Relaxed structures: R-3m NaRhO2(0001) on P63/mmc MoTe2(0001)

4 cells of NaRhO2(0001) on 3 of MoTe2(0001), with [11-20] along [1-100]; the film is strained by −1.3% and −1.3% in the plane and +1.6% along its normal. The learned potential PET-MAD placed the film on the substrate, for up to three pairs of terminations. DFT then relaxed up to 6 Å on each side of the interface, with the rest of the substrate held and the rest of the film rigid, and the same atoms of each slab alone.

The interface (12 Mo, 16 Na, 32 O, 16 Rh and 24 Te atoms), relaxed in r2SCAN+rVV10:
100
Lattice="0 6.1415 0 -5.3187 -3.0708 0 0 0 61.44" pbc="T T F"
Te -3.551 -2.047 6.923
Te -1.778 1.024 6.923
Te -0.005 4.094 6.923
Mo -1.78 -1.023 8.712
Mo -3.553 2.048 8.712
Mo -0.007 2.048 8.712
Te -3.552 -2.047 10.506
Te -1.779 1.024 10.506
Te -0.006 4.094 10.506
Te -1.773 -1.024 13.984
Te -3.546 2.047 13.984
Te 0 2.047 13.984
Mo -3.546 -2.047 15.779
Mo -1.773 1.024 15.779
Mo 0 4.094 15.779
Te -1.773 -1.024 17.575
Te -3.546 2.047 17.575
Te 0 2.047 17.575
Te -3.546 -2.047 21.104
Te -1.773 1.024 21.104
Te 0 4.094 21.104
Mo -1.773 -1.024 22.899
Mo -3.546 2.047 22.899
Mo 0 2.047 22.899
Te -3.546 -2.047 24.694
Te -1.773 1.024 24.694
Te 0 4.094 24.694
Te -1.757 -1.013 28.148
Te -3.53 2.06 28.116
Te -5.304 -1.014 28.174
Mo -1.804 1.037 29.945
Mo -5.277 1.073 29.944
Mo -3.51 4.066 29.948
Te -5.302 -1.013 31.682
Te -1.759 -1.012 31.724
Te -3.529 2.061 31.782
Na -0.708 0.577 34.422
Na -0.684 3.652 34.417
O -5.129 -0.955 35.797
O -2.453 0.582 35.831
O -5.128 2.117 35.794
O -2.45 3.651 35.829
Rh -4.225 0.581 36.811
Rh -1.579 2.116 36.836
Rh -4.224 3.652 36.809
Rh -1.579 5.187 36.835
O -3.357 -0.955 37.868
O -0.675 0.581 37.876
O -3.357 2.117 37.868
O -0.676 3.652 37.876
Na -5.119 -0.953 39.386
Na -2.458 0.582 39.384
Na -5.119 2.117 39.386
Na -2.459 3.652 39.384
O -4.232 0.582 40.903
O -1.573 2.117 40.903
O -4.232 3.653 40.903
O -1.573 5.188 40.903
Rh -3.346 -0.953 41.957
Rh -0.687 0.582 41.957
Rh -3.346 2.118 41.957
Rh -0.687 3.653 41.957
O -5.119 -0.953 43.012
O -2.46 0.583 43.012
O -5.119 2.118 43.012
O -2.46 3.654 43.012
Na -4.232 0.582 44.523
Na -1.573 2.118 44.523
Na -4.232 3.653 44.523
Na -1.573 5.189 44.523
O -3.346 -0.953 46.033
O -0.686 0.582 46.033
O -3.346 2.117 46.033
O -0.686 3.653 46.033
Rh -5.119 -0.953 47.087
Rh -2.46 0.582 47.087
Rh -5.119 2.118 47.087
Rh -2.46 3.653 47.087
O -4.233 0.583 48.142
O -1.573 2.118 48.142
O -4.233 3.653 48.142
O -1.573 5.189 48.142
Na -3.344 -0.953 49.645
Na -0.684 0.581 49.638
Na -3.344 2.118 49.645
Na -0.684 3.651 49.638
O -5.136 -0.953 51.121
O -2.446 0.583 51.135
O -5.136 2.118 51.121
O -2.446 3.654 51.135
Rh -4.228 0.583 52.171
Rh -1.583 2.118 52.214
Rh -4.228 3.654 52.171
Rh -1.583 5.189 52.214
O -3.359 -0.953 53.213
O -3.359 2.117 53.213
O -0.675 0.582 53.261
O -0.675 3.652 53.261
Na -5.086 -0.954 54.569
Na -5.086 2.116 54.569

The strained slab of R-3m NaRhO2(0001) alone (16 Na, 32 O and 16 Rh atoms), relaxed in r2SCAN+rVV10:
64
Lattice="0 6.1415 0 -5.3187 -3.0708 0 0 0 33.6" pbc="T T F"
Na -0.697 0.589 6.755
Na -0.697 3.66 6.755
O -5.124 -0.946 8.052
O -2.454 0.589 8.083
O -5.124 2.124 8.052
O -2.454 3.66 8.083
Rh -4.223 0.589 9.087
Rh -1.58 2.124 9.111
Rh -4.223 3.66 9.087
Rh -1.58 5.195 9.111
O -3.355 -0.947 10.145
O -3.355 2.124 10.145
O -0.676 0.589 10.154
O -0.676 3.66 10.154
Na -5.118 -0.947 11.666
Na -2.456 0.587 11.664
Na -5.119 2.123 11.666
Na -2.457 3.658 11.664
O -4.23 0.588 13.179
O -1.571 2.123 13.179
O -4.23 3.659 13.179
O -1.571 5.194 13.179
Rh -3.344 -0.947 14.234
Rh -0.685 0.588 14.234
Rh -3.344 2.123 14.234
Rh -0.685 3.659 14.234
O -5.117 -0.947 15.289
O -2.458 0.588 15.289
O -5.117 2.124 15.289
O -2.458 3.659 15.289
Na -4.23 0.588 16.799
Na -1.571 2.123 16.799
Na -4.23 3.659 16.799
Na -1.571 5.194 16.799
O -3.344 -0.948 18.31
O -0.684 0.588 18.31
O -3.344 2.123 18.31
O -0.684 3.659 18.31
Rh -5.117 -0.947 19.364
Rh -2.458 0.588 19.364
Rh -5.117 2.123 19.364
Rh -2.458 3.659 19.364
O -4.231 0.588 20.419
O -1.571 2.124 20.419
O -4.231 3.659 20.419
O -1.571 5.194 20.419
Na -3.342 -0.947 21.921
Na -0.682 0.586 21.915
Na -3.342 2.124 21.921
Na -0.682 3.657 21.915
O -5.134 -0.947 23.398
O -2.443 0.589 23.412
O -5.134 2.124 23.398
O -2.443 3.66 23.412
Rh -4.226 0.589 24.447
Rh -4.226 3.659 24.447
Rh -1.58 2.124 24.491
Rh -1.58 5.195 24.491
O -3.357 -0.948 25.489
O -0.673 0.587 25.537
O -3.357 2.123 25.489
O -0.673 3.658 25.537
Na -5.083 -0.949 26.846
Na -5.083 2.122 26.846
